Relaxed structures from a DFT study of gaseous AlCl3(PMe3); name: trichloro(trimethylphosphine)aluminium

They can include metastable forms and fragments. An ion may have rearranged or come apart. Learned potentials proposed many of the starting structures.

The neutral form of AlCl3(PMe3) (1 Al, 3 C, 3 Cl, 9 H and 1 P atoms, singlet), relaxed in ωB97X-D3(BJ):
17
pbc="F F F"
Al -1.154 1.659 -1.081
Cl 0.254 2.292 -2.533
Cl -2.836 0.607 -1.824
Cl -1.538 3.024 0.493
C -0.928 -0.827 1.361
P 0.043 -0.061 0.041
C 0.532 -1.397 -1.076
C 1.563 0.546 0.809
H -0.36 -1.621 1.867
H -1.211 -0.052 2.087
H -1.847 -1.246 0.926
H -0.372 -1.823 -1.535
H 1.16 -0.978 -1.875
H 1.084 -2.184 -0.542
H 2.203 0.985 0.03
H 1.304 1.336 1.529
H 2.104 -0.263 1.323

The cation of AlCl3(PMe3) (1 Al, 3 C, 3 Cl, 9 H and 1 P atoms, charge +1, doublet), relaxed in ωB97X-D3(BJ):
17
pbc="F F F"
Al -1.287 1.85 -1.187
Cl 0.378 2.101 -2.395
Cl -2.707 0.424 -1.678
Cl -1.392 2.83 0.635
C -0.981 -0.804 1.364
P 0.122 -0.175 0.111
C 0.508 -1.384 -1.143
C 1.574 0.604 0.795
H -0.462 -1.612 1.909
H -1.246 0.003 2.061
H -1.89 -1.201 0.89
H -0.422 -1.771 -1.581
H 1.125 -0.92 -1.925
H 1.067 -2.209 -0.667
H 2.178 1.035 -0.016
H 1.273 1.394 1.496
H 2.16 -0.165 1.329

The anion of AlCl3(PMe3) (1 Al, 3 C, 3 Cl, 9 H and 1 P atoms, charge -1, doublet), relaxed in ωB97X-D3(BJ):
17
pbc="F F F"
Al -2.769 -2.271 0.069
Cl -2.002 -1.09 1.757
Cl -3.775 -0.871 -1.277
Cl -1.026 -3.057 -0.997
C 0.778 1.814 1.064
P 1.446 0.927 -0.405
C 1.659 -0.747 0.32
C -0.11 0.679 -1.345
H -0.074 1.273 1.506
H 1.57 1.926 1.822
H 0.449 2.822 0.767
H 2.497 -0.732 1.035
H 1.901 -1.464 -0.48
H 0.746 -1.095 0.827
H 0.059 -0.042 -2.159
H -0.428 1.634 -1.793
H -0.921 0.294 -0.711

The neutral form of AlCl2(PMe3) (1 Al, 3 C, 2 Cl, 9 H and 1 P atoms, doublet), relaxed in ωB97X-D3(BJ):
16
pbc="F F F"
Al -0.899 2.053 -1.197
Cl 0.283 3.419 -0.017
Cl 0.02 1.527 -3.076
C 1.592 -0.116 -0.11
P -0.208 0.063 -0.023
C -0.61 0.066 1.743
C -0.882 -1.479 -0.692
H 1.888 -0.174 -1.168
H 2.055 0.78 0.328
H 1.932 -1.015 0.425
H -0.184 0.972 2.197
H -1.702 0.094 1.871
H -0.205 -0.825 2.246
H -0.474 -2.355 -0.168
H -0.629 -1.537 -1.761
H -1.978 -1.473 -0.596

The cation of AlCl2(PMe3) (1 Al, 3 C, 2 Cl, 9 H and 1 P atoms, charge +1, singlet), relaxed in ωB97X-D3(BJ):
16
pbc="F F F"
Al -0.51 1.978 -1.187
Cl -1.701 1.757 -2.834
Cl 0.36 3.62 -0.33
C 1.771 -0.266 0.027
P -0.014 -0.011 -0.016
C -0.587 0.122 1.688
C -0.785 -1.448 -0.777
H 2.161 -0.398 -0.993
H 2.259 0.604 0.49
H 1.998 -1.166 0.617
H -0.125 0.996 2.168
H -1.681 0.233 1.714
H -0.306 -0.787 2.241
H -0.531 -2.354 -0.206
H -0.43 -1.557 -1.812
H -1.878 -1.321 -0.791

The anion of AlCl2(PMe3) (1 Al, 3 C, 2 Cl, 9 H and 1 P atoms, charge -1, singlet), relaxed in ωB97X-D3(BJ):
16
pbc="F F F"
Al -1.691 -1.85 -1.24
Cl 0.051 -3.255 -0.509
Cl -2.802 -1.542 0.814
C -0.883 1.596 -0.123
P -0.151 -0.073 -0.232
C 1.394 0.218 -1.161
C 0.454 -0.351 1.462
H -0.189 2.337 0.307
H -1.786 1.525 0.501
H -1.19 1.919 -1.13
H 1.946 -0.733 -1.197
H 2.023 0.999 -0.704
H 1.143 0.504 -2.194
H 0.993 -1.309 1.474
H 1.108 0.465 1.811
H -0.422 -0.45 2.12
